Relaxed point defects in As2Se3 (P21/c)

Each is one defect in a periodic cell, named by the atoms that it adds and removes. Nearby atoms may have rearranged, and its site needn't be the most stable one. Unless it was free, the lattice is the bulk crystal's, which may come from another functional.

Be in place of one As atom (As23BeSe36, atomic moments summing to 0.7 μB), loosely relaxed in r2SCAN+rVV10:
60
Lattice="0 10.0007 0 0.1046 0 12.0851 12.9803 0 0.0072" pbc="T T T"
As 3.72 6.742 0.144
As 8.099 6.785 0.12
As 12.384 6.804 0.117
Se 8.725 8.856 1.144
Se 4.391 8.792 1.181
Se 0.038 8.872 1.16
Se 1.884 1.95 1.506
Se 6.286 1.942 1.466
Se 10.686 1.989 1.527
Se 2.16 5.939 1.837
Se 6.59 5.919 1.834
Se 10.866 5.97 1.842
As 5.961 8.015 2.848
As 1.592 8.067 2.837
As 10.296 8.09 2.834
As 4.797 2.966 3.137
As 0.51 2.984 3.236
As 9.193 2.993 3.171
Se 8.486 0.88 4.106
Se 4.227 0.87 4.206
Se 12.902 0.892 4.311
Se 8.913 7.003 4.547
Se 0.202 7.012 4.552
Se 4.561 6.984 4.564
Se 2.148 3.795 4.84
Se 6.349 3.792 4.803
Se 10.666 3.725 4.945
As 6.991 1.73 5.834
As 11.22 1.608 5.963
As 2.766 1.78 5.951
As 1.617 8.203 6.171
As 5.969 8.183 6.174
As 10.332 8.169 6.162
Se 2.245 6.147 7.232
Se 6.654 6.145 7.232
Se 10.949 6.135 7.269
Se 8.465 2.949 7.372
Se 4.222 2.978 7.529
Se 12.486 2.675 7.727
Se 8.78 9.073 7.832
Se 4.45 9.026 7.881
Se 0.116 9.082 7.88
As 3.824 6.921 8.889
As 8.207 6.978 8.898
As 12.5 6.988 8.926
As 7.335 1.883 9.21
As 2.798 1.972 9.24
Be 11.336 2.45 9.609
Se 6.697 3.963 10.251
Se 2.205 4.06 10.296
Se 9.43 1.312 10.422
Se 10.947 4.402 10.488
Se 2.456 7.979 10.61
Se 6.79 7.993 10.605
Se 11.112 8.069 10.613
Se 12.907 1.286 10.704
Se 4.354 1.142 10.882
As 5.074 3.17 11.904
As 9.465 3.236 11.946
As 0.615 3.2 11.958

Be in place of one As atom (As23BeSe36, charge +3), loosely relaxed in r2SCAN+rVV10:
60
Lattice="0 10.0007 0 0.1046 0 12.0851 12.9803 0 0.0072" pbc="T T T"
As 0.824 3.622 0.022
As 3.843 6.915 0.14
As 12.413 6.882 0.107
As 8.063 6.699 0.203
Se 12.973 8.973 1.1
Se 8.729 8.764 1.209
Se 4.51 8.941 1.228
Se 10.561 1.962 1.528
Se 6.374 2.132 1.478
Se 2.123 2.199 1.501
Se 10.993 5.93 1.848
Se 2.263 6.094 1.807
Se 6.503 5.932 1.918
As 1.658 8.245 2.693
As 10.312 7.998 2.867
As 5.985 8.073 2.914
As 4.986 3.173 3.225
As 9.135 3.025 3.255
As 0.671 3.105 3.276
Se 8.328 0.855 4.008
Se 0.339 0.863 4.113
Se 4.411 1.051 4.284
Se 0.367 7.149 4.496
Se 8.949 6.852 4.564
Se 4.505 7.081 4.614
Se 6.563 3.85 4.931
Se 2.199 3.959 4.945
Se 10.806 3.386 5.021
As 11.233 1.049 5.33
As 6.967 1.649 5.814
As 2.871 1.925 6.001
As 1.873 8.287 5.96
As 10.327 8 6.18
As 6.014 8.237 6.19
Se 11.06 6.032 7.32
Se 6.55 6.174 7.27
Se 2.177 6.4 7.339
Se 8.566 2.888 7.562
Se 4.29 3.155 7.583
Se 12.058 1.3 7.682
Se 8.782 8.951 7.823
Se 4.557 9.212 7.891
Se 0.31 9.208 7.969
Be 10.094 1.842 8.877
As 8.156 6.887 8.925
As 3.907 7.147 8.927
As 12.413 7.049 9.001
As 6.953 1.973 9.207
As 2.872 2.176 9.318
Se 11.185 3.472 10.173
Se 6.667 4.101 10.253
Se 2.38 4.327 10.296
Se 8.85 1.009 10.595
Se 10.973 8.035 10.637
Se 6.799 7.925 10.655
Se 2.549 8.168 10.651
Se 4.423 1.303 10.958
Se 12.728 1.861 10.958
As 9.35 3.023 11.925
As 5.073 3.383 11.975

Be in place of one As atom (As23BeSe36, charge +2, atomic moments summing to 0.7 μB), loosely relaxed in r2SCAN+rVV10:
60
Lattice="0 10.0007 0 0.1046 0 12.0851 12.9803 0 0.0072" pbc="T T T"
As 0.758 3.632 0.072
As 3.886 6.848 0.139
As 12.542 6.811 0.135
As 8.221 6.691 0.17
Se 8.885 8.775 1.138
Se 0.141 8.921 1.088
Se 4.598 8.877 1.182
Se 10.443 2.002 1.53
Se 1.954 2.087 1.516
Se 6.237 2.062 1.486
Se 6.671 5.906 1.884
Se 11.075 5.935 1.883
Se 2.363 6.057 1.869
As 10.464 8.055 2.837
As 1.727 8.195 2.787
As 6.121 8.04 2.86
As 4.815 3.109 3.205
As 8.96 3.055 3.192
As 0.506 3.024 3.282
Se 8.241 0.879 4.016
Se 0.067 0.831 4.166
Se 4.296 0.987 4.291
Se 0.387 7.098 4.531
Se 9.079 6.983 4.565
Se 4.665 7.077 4.565
Se 10.58 3.569 4.929
Se 2.051 3.878 4.936
Se 6.365 3.859 4.905
As 11.063 1.292 5.516
As 6.844 1.674 5.79
As 2.731 1.848 5.995
As 10.515 8.059 6.21
As 6.102 8.245 6.181
As 1.788 8.273 6.155
Se 2.459 6.242 7.22
Se 6.711 6.181 7.215
Se 11.191 6.005 7.26
Se 8.374 3.023 7.541
Se 4.154 3.072 7.589
Se 11.968 1.838 7.667
Se 8.962 8.948 7.869
Se 4.616 9.15 7.895
Se 0.276 9.007 7.973
Be 10.086 2.208 8.79
As 8.301 6.867 8.898
As 4.012 7.049 8.903
As 12.659 6.868 8.962
As 6.893 1.983 9.204
As 2.73 2.121 9.336
Se 11.051 3.732 10.312
Se 6.523 4.083 10.279
Se 2.313 4.285 10.324
Se 8.906 1.108 10.485
Se 6.936 7.89 10.626
Se 11.199 7.93 10.597
Se 2.596 8.062 10.611
Se 12.548 2.005 10.945
Se 4.294 1.24 10.957
As 9.21 3.057 11.945
As 4.94 3.313 11.987

Zn in place of one As atom (As23Se36Zn, charge -1), relaxed in r2SCAN+rVV10:
60
Lattice="0 10.0007 0 0.1046 0 12.0851 12.9803 0 0.0072" pbc="T T T"
As 8.125 6.805 0.14
As 12.366 6.766 0.125
As 3.77 6.707 0.165
Se 8.747 8.893 1.138
Se 0.11 8.811 1.205
Se 4.403 8.774 1.19
Se 2.015 1.964 1.526
Se 6.236 1.961 1.451
Se 10.628 2.007 1.508
Se 2.225 5.881 1.86
Se 6.632 5.937 1.865
Se 10.843 6 1.871
As 10.308 8.136 2.844
As 1.624 7.996 2.879
As 5.99 8.039 2.859
As 9.139 3.01 3.144
As 0.599 2.998 3.197
As 4.755 2.981 3.154
Se 8.47 0.898 4.123
Se 4.238 0.869 4.211
Se 12.937 0.905 4.216
Se 0.212 6.981 4.594
Se 4.607 7.001 4.583
Se 8.912 7.072 4.561
Se 2.202 3.803 4.837
Se 6.318 3.81 4.821
Se 10.664 3.764 4.845
As 6.977 1.754 5.837
As 11.351 1.719 5.914
As 2.727 1.759 5.946
As 1.628 8.193 6.194
As 5.996 8.207 6.203
As 10.327 8.245 6.178
Se 6.705 6.163 7.234
Se 10.935 6.185 7.24
Se 2.273 6.14 7.257
Se 12.725 2.918 7.428
Se 8.452 2.962 7.384
Se 4.153 2.925 7.558
Se 4.466 9.023 7.911
Se 0.142 9.089 7.897
Se 8.779 9.116 7.863
As 3.866 6.899 8.906
As 8.241 7.003 8.915
As 12.489 6.989 8.919
As 7.287 1.898 9.202
As 2.676 1.937 9.257
Zn 11.587 2.406 9.474
Se 6.609 3.969 10.237
Se 2.154 4.053 10.265
Se 9.322 1.323 10.466
Se 10.906 4.482 10.559
Se 2.484 7.926 10.632
Se 6.799 7.995 10.619
Se 11.145 8.094 10.627
Se 4.28 1.131 10.891
Se 12.993 1.131 10.954
As 4.997 3.17 11.898
As 9.408 3.263 11.943
As 0.648 3.131 12.002

Zn in place of one As atom (As23Se36Zn, charge +1), loosely relaxed in r2SCAN+rVV10:
60
Lattice="0 10.0007 0 0.1046 0 12.0851 12.9803 0 0.0072" pbc="T T T"
As 0.879 3.655 0.092
As 3.859 6.842 0.14
As 8.175 6.707 0.163
As 12.501 6.767 0.159
Se 0.1 8.879 1.11
Se 8.842 8.775 1.153
Se 4.564 8.872 1.183
Se 2.041 2.041 1.478
Se 6.267 2.02 1.489
Se 10.468 1.965 1.564
Se 6.622 5.899 1.872
Se 11.014 5.903 1.896
Se 2.369 6.042 1.892
As 1.682 8.167 2.819
As 6.087 8.032 2.864
As 10.383 8.011 2.871
As 0.587 3.011 3.218
As 9.004 3.027 3.216
As 4.802 3.062 3.187
Se 0.081 0.84 4.088
Se 8.324 0.862 4.094
Se 4.281 0.935 4.247
Se 0.354 7.062 4.549
Se 8.99 6.924 4.566
Se 4.625 7.079 4.571
Se 10.655 3.622 4.859
Se 6.338 3.834 4.883
Se 2.117 3.855 4.893
As 11.259 1.439 5.642
As 6.874 1.681 5.805
As 2.733 1.8 5.95
As 10.454 8.039 6.187
As 1.692 8.267 6.228
As 6.055 8.259 6.181
Se 2.44 6.219 7.219
Se 6.672 6.202 7.22
Se 11.069 5.978 7.254
Se 8.321 3.045 7.466
Se 12.397 2.272 7.553
Se 4.164 3.01 7.557
Se 8.92 8.981 7.855
Se 4.563 9.14 7.9
Se 0.127 8.943 7.971
Zn 10.316 2.219 8.702
As 12.626 6.785 8.929
As 8.264 6.91 8.901
As 3.966 7.032 8.908
As 6.948 1.979 9.212
As 2.763 2.085 9.327
Se 6.552 4.081 10.268
Se 2.406 4.264 10.307
Se 11.109 3.884 10.532
Se 8.908 1.141 10.572
Se 6.897 7.93 10.632
Se 11.186 7.862 10.6
Se 2.542 8.043 10.62
Se 4.359 1.217 10.932
Se 12.59 2.098 10.981
As 9.24 3.081 12.019
As 4.987 3.277 11.987

Zn in place of one As atom (As23Se36Zn, atomic moments summing to 0.7 μB), loosely relaxed in r2SCAN+rVV10:
60
Lattice="0 10.0007 0 0.1046 0 12.0851 12.9803 0 0.0072" pbc="T T T"
As 8.09 6.799 0.145
As 12.324 6.806 0.116
As 3.735 6.726 0.161
Se 4.387 8.783 1.196
Se 8.685 8.883 1.165
Se 12.956 8.863 1.238
Se 2.019 1.972 1.518
Se 6.283 1.972 1.456
Se 10.688 1.999 1.508
Se 2.153 5.928 1.839
Se 6.584 5.919 1.857
Se 10.814 5.991 1.853
As 1.589 8.048 2.852
As 5.962 8.02 2.864
As 10.257 8.113 2.853
As 0.596 3.001 3.201
As 4.817 2.989 3.156
As 9.212 2.989 3.172
Se 8.543 0.881 4.15
Se 4.272 0.883 4.209
Se 12.973 0.897 4.23
Se 0.197 7.016 4.576
Se 4.56 6.99 4.584
Se 8.879 7.035 4.579
Se 2.196 3.804 4.84
Se 6.399 3.796 4.809
Se 10.718 3.748 4.885
As 7.041 1.746 5.857
As 11.388 1.683 5.938
As 2.767 1.764 5.938
As 1.615 8.208 6.192
As 5.961 8.198 6.192
As 10.293 8.238 6.174
Se 6.66 6.161 7.247
Se 10.927 6.193 7.248
Se 2.223 6.147 7.26
Se 8.505 2.979 7.395
Se 12.751 2.87 7.486
Se 4.212 2.953 7.525
Se 4.434 9.033 7.899
Se 0.114 9.108 7.891
Se 8.75 9.111 7.862
As 3.828 6.917 8.897
As 8.211 7 8.914
As 12.469 7.014 8.925
As 2.785 1.948 9.245
As 7.313 1.936 9.211
Zn 11.51 2.377 9.494
Se 2.206 4.049 10.269
Se 6.668 4.008 10.262
Se 9.318 1.316 10.511
Se 10.914 4.474 10.563
Se 2.459 7.95 10.632
Se 6.772 7.989 10.622
Se 11.088 8.112 10.617
Se 0.112 1.121 10.854
Se 4.381 1.143 10.872
As 5.046 3.189 11.907
As 0.688 3.143 11.978
As 9.43 3.269 11.981

Zn in place of one As atom (As23Se36Zn, charge +3), loosely relaxed in r2SCAN+rVV10:
60
Lattice="0 10.0007 0 0.1046 0 12.0851 12.9803 0 0.0072" pbc="T T T"
As 3.813 6.86 0.1
As 8.167 6.768 0.165
As 12.691 6.835 0.251
Se 8.849 8.813 1.202
Se 4.472 8.89 1.166
Se 0.142 8.962 1.194
Se 10.638 2.137 1.404
Se 6.263 2.097 1.479
Se 1.919 2.179 1.467
Se 6.607 5.948 1.841
Se 2.179 6.058 1.773
Se 11.094 5.952 1.852
As 6.022 8.07 2.832
As 10.466 8.064 2.833
As 1.742 8.182 2.857
As 9.21 3.227 3.06
As 4.845 3.122 3.178
As 0.46 3.15 3.191
Se 4.242 0.991 4.138
Se 12.793 0.963 4.067
Se 8.866 1.028 4.204
Se 4.603 7.039 4.531
Se 9.078 7.018 4.563
Se 0.361 7.098 4.558
Se 6.508 3.859 4.807
Se 2.002 3.845 4.915
Se 10.694 3.884 4.874
As 10.983 1.576 5.519
As 2.775 1.807 5.897
As 7.061 1.822 5.871
As 10.594 8.099 6.126
As 6.001 8.268 6.124
As 1.776 8.313 6.153
Se 6.706 6.229 7.183
Se 2.358 6.26 7.225
Se 11.198 6.119 7.282
Se 8.457 2.934 7.519
Se 4.236 3.04 7.451
Se 8.903 9.051 7.772
Se 4.538 9.149 7.855
Se 0.231 9.165 7.87
As 8.257 6.944 8.871
As 3.951 7.045 8.881
As 12.757 7.039 8.911
Se 11.786 1.971 9.135
As 6.941 1.963 9.173
As 2.822 2.082 9.201
Zn 10.253 0.031 9.641
Se 10.787 3.934 10.021
Se 6.532 4.1 10.187
Se 2.25 4.222 10.163
Se 11.171 7.922 10.583
Se 6.899 7.979 10.601
Se 2.557 8.109 10.584
Se 4.329 1.254 10.903
Se 8.486 1.12 10.967
Se 0.188 1.272 11
As 9.322 3.221 11.828
As 4.998 3.327 11.923
As 0.724 3.432 11.88

Zn in place of one As atom (As23Se36Zn, charge +2, atomic moments summing to 0.7 μB), loosely relaxed in r2SCAN+rVV10:
60
Lattice="0 10.0007 0 0.1046 0 12.0851 12.9803 0 0.0072" pbc="T T T"
As 0.769 3.567 0.047
As 3.87 6.87 0.143
As 8.198 6.764 0.184
As 12.547 6.787 0.152
Se 0.126 8.903 1.102
Se 8.891 8.82 1.185
Se 4.555 8.907 1.194
Se 2.064 2.111 1.497
Se 10.477 2.053 1.548
Se 6.252 2.154 1.503
Se 11.058 5.924 1.886
Se 2.351 6.044 1.859
Se 6.652 5.955 1.885
As 10.471 8.048 2.848
As 1.72 8.175 2.792
As 6.087 8.084 2.868
As 0.581 3.04 3.229
As 9.035 3.078 3.246
As 4.813 3.164 3.23
Se 8.256 0.927 4.047
Se 0.192 0.82 4.059
Se 4.261 1.013 4.224
Se 0.381 7.077 4.547
Se 9.078 6.974 4.569
Se 4.638 7.094 4.57
Se 6.362 3.912 4.936
Se 10.715 3.496 4.965
Se 2.039 3.899 4.954
As 11.196 1.193 5.417
As 6.865 1.746 5.835
As 2.756 1.853 5.963
As 10.54 8.032 6.182
As 1.783 8.264 6.16
As 6.06 8.297 6.161
Se 2.477 6.245 7.234
Se 6.747 6.273 7.245
Se 11.073 5.991 7.308
Se 8.383 2.936 7.523
Se 12.17 1.644 7.579
Se 4.174 3.086 7.568
Se 8.917 9.075 7.759
Se 4.585 9.183 7.892
Se 0.29 8.941 8.011
Zn 9.995 1.376 8.659
As 8.299 7.018 8.943
As 4.012 7.08 8.921
As 12.606 6.795 8.979
As 6.82 2.042 9.249
As 2.767 2.122 9.316
Se 11.139 3.634 10.311
Se 6.507 4.181 10.255
Se 2.285 4.273 10.288
Se 11.199 7.912 10.614
Se 2.576 8.082 10.619
Se 6.904 8.002 10.652
Se 8.632 1.144 10.774
Se 4.349 1.302 10.96
Se 12.594 1.899 10.953
As 9.315 3.185 11.942
As 4.958 3.391 11.994

Cd in place of one As atom (As23CdSe36, charge -1), loosely relaxed in r2SCAN+rVV10:
60
Lattice="0 10.0007 0 0.1046 0 12.0851 12.9803 0 0.0072" pbc="T T T"
As 3.78 6.714 0.169
As 12.367 6.74 0.159
As 8.13 6.812 0.155
Se 0.135 8.786 1.21
Se 4.4 8.787 1.19
Se 8.745 8.887 1.179
Se 6.244 1.985 1.414
Se 2.036 2.008 1.497
Se 10.596 2.057 1.501
Se 2.258 5.857 1.865
Se 6.616 5.945 1.864
Se 10.846 5.977 1.906
As 1.644 7.967 2.881
As 5.982 8.041 2.862
As 10.324 8.124 2.863
As 0.62 3.03 3.171
As 4.815 2.993 3.169
As 9.117 3.02 3.164
Se 12.963 0.909 4.116
Se 4.295 0.875 4.201
Se 8.507 0.899 4.167
Se 0.244 6.95 4.605
Se 4.606 7.01 4.594
Se 8.919 7.055 4.569
Se 2.239 3.806 4.811
Se 6.373 3.825 4.847
Se 10.672 3.767 4.836
As 11.432 1.726 5.85
As 2.743 1.75 5.91
As 7.023 1.764 5.873
As 1.651 8.186 6.191
As 6.001 8.224 6.201
As 10.34 8.225 6.178
Se 6.714 6.194 7.248
Se 12.822 2.961 7.306
Se 2.302 6.138 7.254
Se 10.949 6.172 7.253
Se 8.504 2.964 7.447
Se 4.141 2.924 7.536
Se 4.475 9.031 7.918
Se 0.148 9.061 7.897
Se 8.813 9.114 7.872
As 3.882 6.907 8.913
As 8.261 7.009 8.933
As 12.511 6.97 8.933
As 2.674 1.921 9.236
As 7.184 1.947 9.206
Cd 11.355 2.209 9.333
Se 2.125 4.043 10.215
Se 6.558 4.03 10.226
Se 10.755 4.5 10.541
Se 2.487 7.921 10.636
Se 6.814 8.013 10.63
Se 11.163 8.074 10.641
Se 9.041 1.292 10.673
Se 4.303 1.16 10.875
Se 13.048 1.062 10.975
As 4.965 3.209 11.902
As 0.633 3.103 11.955
As 9.311 3.331 11.991

Cd in place of one As atom (As23CdSe36, charge +1), loosely relaxed in r2SCAN+rVV10:
60
Lattice="0 10.0007 0 0.1046 0 12.0851 12.9803 0 0.0072" pbc="T T T"
As 0.817 3.628 0.083
As 12.534 6.77 0.13
As 3.882 6.857 0.121
As 8.209 6.775 0.154
Se 0.139 8.875 1.093
Se 8.884 8.824 1.177
Se 4.574 8.891 1.172
Se 2.036 2.062 1.469
Se 6.231 2.105 1.518
Se 10.448 2.059 1.578
Se 6.659 5.936 1.842
Se 11.041 5.913 1.86
Se 2.389 6.033 1.858
As 10.444 8.021 2.848
As 6.105 8.059 2.846
As 1.719 8.153 2.8
As 0.55 3.007 3.194
As 4.768 3.102 3.232
As 9.009 3.075 3.266
Se 0.062 0.821 4.018
Se 8.322 0.918 4.136
Se 4.223 0.959 4.222
Se 9.052 6.93 4.543
Se 0.387 7.027 4.522
Se 4.657 7.071 4.551
Se 10.695 3.626 4.894
Se 2.024 3.823 4.93
Se 6.294 3.872 4.945
As 11.312 1.438 5.633
As 6.884 1.744 5.879
As 2.679 1.759 5.948
As 10.55 8.006 6.136
As 6.066 8.275 6.15
As 1.734 8.238 6.19
Se 2.484 6.199 7.202
Se 6.761 6.246 7.226
Se 11.059 5.965 7.271
Se 12.459 2.243 7.545
Se 8.37 2.963 7.52
Se 4.099 2.984 7.564
Se 8.934 9.042 7.735
Se 0.173 8.911 7.94
Se 4.578 9.145 7.875
Cd 10.316 1.313 8.754
As 12.654 6.766 8.916
As 3.997 7.037 8.893
As 8.319 6.995 8.917
As 6.869 2.049 9.254
As 2.712 2.067 9.344
Se 6.468 4.177 10.257
Se 2.322 4.253 10.289
Se 11.075 3.82 10.462
Se 11.233 7.891 10.572
Se 6.925 8.011 10.617
Se 2.567 8.053 10.596
Se 8.584 1.193 10.868
Se 4.337 1.259 10.959
Se 12.539 2.051 10.991
As 9.257 3.233 12.03
As 4.944 3.338 12

Cd in place of one As atom (As23CdSe36, charge +3), loosely relaxed in r2SCAN+rVV10:
60
Lattice="0 10.0007 0 0.1046 0 12.0851 12.9803 0 0.0072" pbc="T T T"
As 8.155 6.761 0.129
As 3.833 6.881 0.09
As 12.7 6.763 0.236
Se 0.13 8.911 1.148
Se 4.497 8.921 1.142
Se 8.871 8.797 1.159
Se 10.613 2.139 1.402
Se 1.942 2.144 1.519
Se 6.228 2.13 1.506
Se 6.599 5.972 1.822
Se 2.285 6.056 1.817
Se 11.1 5.903 1.852
As 10.466 8.025 2.8
As 6.029 8.095 2.817
As 1.744 8.186 2.826
As 9.2 3.209 3.083
As 0.442 3.105 3.214
As 4.82 3.138 3.212
Se 12.76 0.908 4.05
Se 4.217 1.002 4.161
Se 8.857 1.006 4.211
Se 9.074 6.955 4.516
Se 0.38 7.091 4.539
Se 4.591 7.063 4.499
Se 6.514 3.853 4.815
Se 10.7 3.841 4.887
Se 1.951 3.828 4.952
As 10.978 1.532 5.533
As 2.763 1.804 5.933
As 7.063 1.827 5.894
As 10.577 8.049 6.08
As 1.77 8.326 6.138
As 5.991 8.264 6.106
Se 11.199 6.07 7.245
Se 6.627 6.207 7.166
Se 2.409 6.277 7.193
Se 8.455 2.949 7.539
Se 4.219 3.063 7.468
Se 8.851 8.974 7.669
Se 4.547 9.176 7.844
Se 0.211 9.115 7.879
As 8.211 6.91 8.826
As 12.81 6.944 8.848
As 3.964 7.077 8.881
Se 11.904 2.18 9.131
As 6.918 2.02 9.198
As 2.81 2.107 9.218
Cd 10.339 0.035 9.638
Se 10.814 4.034 10.102
Se 2.274 4.248 10.204
Se 6.483 4.157 10.203
Se 11.211 7.693 10.581
Se 6.914 8.011 10.57
Se 2.539 8.111 10.578
Se 4.318 1.287 10.918
Se 8.423 1.236 11.029
Se 0.203 1.343 11.005
As 9.307 3.313 11.879
As 4.969 3.359 11.947
As 0.783 3.459 11.955

Cd in place of one As atom (As23CdSe36, atomic moments summing to 0.7 μB), relaxed in r2SCAN+rVV10:
60
Lattice="0 10.0007 0 0.1046 0 12.0851 12.9803 0 0.0072" pbc="T T T"
As 12.29 6.8 0.105
As 3.726 6.732 0.16
As 8.078 6.797 0.159
Se 4.383 8.783 1.201
Se 8.67 8.875 1.189
Se 12.91 8.857 1.25
Se 6.298 2.009 1.442
Se 2.082 2.001 1.497
Se 10.657 2.033 1.501
Se 2.134 5.934 1.826
Se 6.563 5.917 1.865
Se 10.799 5.99 1.86
As 1.575 8.052 2.845
As 5.953 8.02 2.873
As 10.238 8.105 2.874
As 0.644 3.014 3.167
As 4.872 3.009 3.178
As 9.208 2.996 3.196
Se 0.041 0.889 4.134
Se 4.339 0.883 4.192
Se 8.568 0.877 4.173
Se 0.195 7.016 4.576
Se 4.551 6.997 4.595
Se 8.858 7.025 4.596
Se 2.226 3.796 4.83
Se 6.455 3.804 4.834
Se 10.754 3.737 4.881
As 2.81 1.743 5.908
As 7.081 1.747 5.883
As 11.475 1.668 5.874
As 1.611 8.211 6.19
As 5.963 8.208 6.193
As 10.27 8.236 6.186
Se 10.917 6.189 7.248
Se 2.217 6.153 7.259
Se 6.657 6.173 7.254
Se 12.889 2.868 7.362
Se 8.54 2.984 7.449
Se 4.226 2.948 7.505
Se 4.433 9.038 7.901
Se 0.104 9.106 7.892
Se 8.75 9.126 7.886
As 3.825 6.922 8.896
As 8.21 7.004 8.923
As 12.444 7.015 8.928
As 2.811 1.922 9.23
As 7.22 1.996 9.22
Cd 11.375 2.179 9.376
Se 2.207 4.028 10.23
Se 6.605 4.081 10.245
Se 10.87 4.482 10.573
Se 2.457 7.955 10.628
Se 6.764 7.989 10.63
Se 11.052 8.114 10.615
Se 9.07 1.324 10.696
Se 0.248 1.019 10.886
Se 4.409 1.162 10.884
As 0.705 3.106 11.944
As 5.019 3.225 11.917
As 9.379 3.361 12.031

Cd in place of one As atom (As23CdSe36, charge +2, atomic moments summing to 0.7 μB), loosely relaxed in r2SCAN+rVV10:
60
Lattice="0 10.0007 0 0.1046 0 12.0851 12.9803 0 0.0072" pbc="T T T"
As 0.772 3.616 0.065
As 12.554 6.797 0.108
As 3.898 6.868 0.112
As 8.223 6.774 0.162
Se 0.149 8.899 1.071
Se 8.908 8.828 1.181
Se 4.587 8.899 1.173
Se 2.05 2.124 1.485
Se 6.209 2.165 1.528
Se 10.419 2.08 1.583
Se 11.077 5.928 1.845
Se 2.375 6.038 1.825
Se 6.678 5.949 1.856
As 10.495 8.041 2.828
As 1.742 8.166 2.759
As 6.114 8.073 2.85
As 0.541 3.036 3.204
As 4.754 3.16 3.244
As 9.01 3.085 3.311
Se 0.119 0.799 3.953
Se 8.252 0.93 4.104
Se 4.212 1.005 4.216
Se 9.108 6.942 4.541
Se 0.406 7.064 4.51
Se 4.655 7.073 4.539
Se 10.722 3.508 4.996
Se 1.968 3.846 4.974
Se 6.289 3.897 4.961
As 11.244 1.215 5.454
As 6.834 1.751 5.878
As 2.701 1.794 5.964
As 1.817 8.249 6.118
As 6.072 8.271 6.139
As 10.567 8.002 6.153
Se 2.485 6.229 7.206
Se 6.74 6.235 7.22
Se 11.125 5.976 7.293
Se 12.409 1.712 7.498
Se 8.322 2.951 7.546
Se 4.107 3.044 7.566
Se 8.915 8.994 7.723
Se 4.596 9.167 7.865
Se 0.334 8.962 7.97
Cd 10.136 1.28 8.796
As 8.299 6.956 8.917
As 4.026 7.064 8.893
As 12.638 6.819 8.956
As 2.718 2.103 9.34
As 6.775 2.059 9.283
Se 6.432 4.207 10.262
Se 2.255 4.279 10.27
Se 11.062 3.661 10.379
Se 11.213 7.94 10.573
Se 6.933 8.001 10.618
Se 2.599 8.078 10.592
Se 8.447 1.18 10.942
Se 4.304 1.298 10.984
Se 12.551 1.947 11.016
As 9.224 3.232 12.019
As 4.912 3.394 12.011

Pd in place of one As atom (As23PdSe36, charge -1), loosely relaxed in r2SCAN+rVV10:
60
Lattice="0 10.0007 0 0.1046 0 12.0851 12.9803 0 0.0072" pbc="T T T"
As 9.135 3.185 0.047
As 8.067 6.729 0.11
As 3.732 6.776 0.087
As 12.375 6.762 0.065
Se 0.024 8.82 1.101
Se 4.419 8.817 1.137
Se 8.719 8.773 1.165
Se 1.998 1.996 1.355
Se 6.253 1.909 1.526
Se 10.602 1.917 1.571
Se 6.538 5.888 1.816
Se 10.901 5.884 1.812
Se 2.188 5.951 1.771
As 5.963 8.009 2.815
As 10.288 7.981 2.831
As 1.608 8.102 2.783
As 0.511 2.883 3.066
As 4.799 2.93 3.221
As 9.504 2.873 3.536
Se 12.992 0.724 3.968
Se 8.562 0.793 4.312
Se 4.114 0.862 4.273
Se 4.547 7.002 4.527
Se 0.233 7.063 4.509
Se 8.918 6.922 4.551
Se 2.125 3.898 4.661
Se 6.385 3.741 4.854
Se 11.071 3.437 5.214
As 2.531 1.929 5.888
As 7.046 1.72 5.958
Pd 12.776 1.913 6.06
As 5.968 8.204 6.131
As 1.599 8.331 6.1
As 10.269 8.254 6.126
Se 6.612 6.154 7.193
Se 10.993 6.208 7.165
Se 2.238 6.268 7.152
Se 8.486 2.929 7.532
Se 4.029 3.034 7.499
Se 4.472 9.1 7.837
Se 13.032 9.204 7.786
Se 12.966 3.446 7.937
Se 8.752 9.054 7.865
As 3.826 7 8.826
As 12.517 7.05 8.843
As 8.195 6.926 8.857
As 11.415 2.218 9.239
As 7.091 1.971 9.28
As 2.667 2.075 9.271
Se 6.491 4.065 10.294
Se 2.299 4.186 10.372
Se 10.689 4.19 10.445
Se 2.455 8.026 10.56
Se 6.793 7.954 10.572
Se 11.083 8.031 10.561
Se 4.308 1.176 10.848
Se 8.672 1.18 10.947
Se 12.927 1.28 10.905
As 4.97 3.163 12.002
As 0.68 3.289 11.965

Pd in place of one As atom (As23PdSe36, charge +1), loosely relaxed in r2SCAN+rVV10:
60
Lattice="0 10.0007 0 0.1046 0 12.0851 12.9803 0 0.0072" pbc="T T T"
As 3.845 6.773 0.128
As 12.601 6.827 0.095
As 8.248 6.78 0.169
Se 4.525 8.823 1.173
Se 0.159 8.892 1.208
Se 8.896 8.814 1.27
Se 6.185 1.967 1.497
Se 10.51 2.235 1.502
Se 1.729 2.102 1.595
Se 6.666 5.897 1.819
Se 11.106 5.885 1.762
Se 2.308 5.96 1.831
As 10.587 7.981 2.782
As 1.765 8.083 2.845
As 6.038 7.985 2.854
As 8.917 3.25 3.047
As 4.749 2.984 3.199
As 0.348 3.188 3.312
Se 4.152 0.881 4.2
Se 8.978 1.183 4.403
Se 12.487 1.181 4.353
Se 9.203 6.748 4.53
Se 0.373 7.023 4.55
Se 4.638 6.957 4.56
Se 10.217 4.363 4.8
Se 2.046 3.841 4.912
Se 6.35 3.769 4.873
As 7.065 1.735 5.902
As 2.635 1.759 5.914
Pd 10.783 2.02 5.941
As 6.077 8.134 6.161
As 10.603 8.089 6.236
As 1.75 8.242 6.172
Se 2.401 6.191 7.239
Se 11.239 6.005 7.252
Se 6.72 6.1 7.251
Se 12.556 2.829 7.435
Se 4.093 2.921 7.52
Se 8.566 2.858 7.476
Se 8.975 8.942 7.82
Se 0.149 9.04 7.84
Se 4.609 9.06 7.869
As 8.335 6.866 8.886
As 12.736 6.917 8.938
As 3.97 6.973 8.906
As 11.313 1.869 9.248
As 7.049 1.837 9.282
As 2.713 1.937 9.263
Se 10.686 4.033 10.142
Se 6.473 4.014 10.175
Se 2.149 4.06 10.262
Se 6.966 7.94 10.599
Se 2.576 8.032 10.605
Se 11.247 7.954 10.578
Se 4.332 1.144 10.895
Se 12.926 1.189 10.94
Se 8.55 1.131 11.003
As 4.96 3.21 11.931
As 0.541 3.274 11.927
As 9.191 3.285 11.886
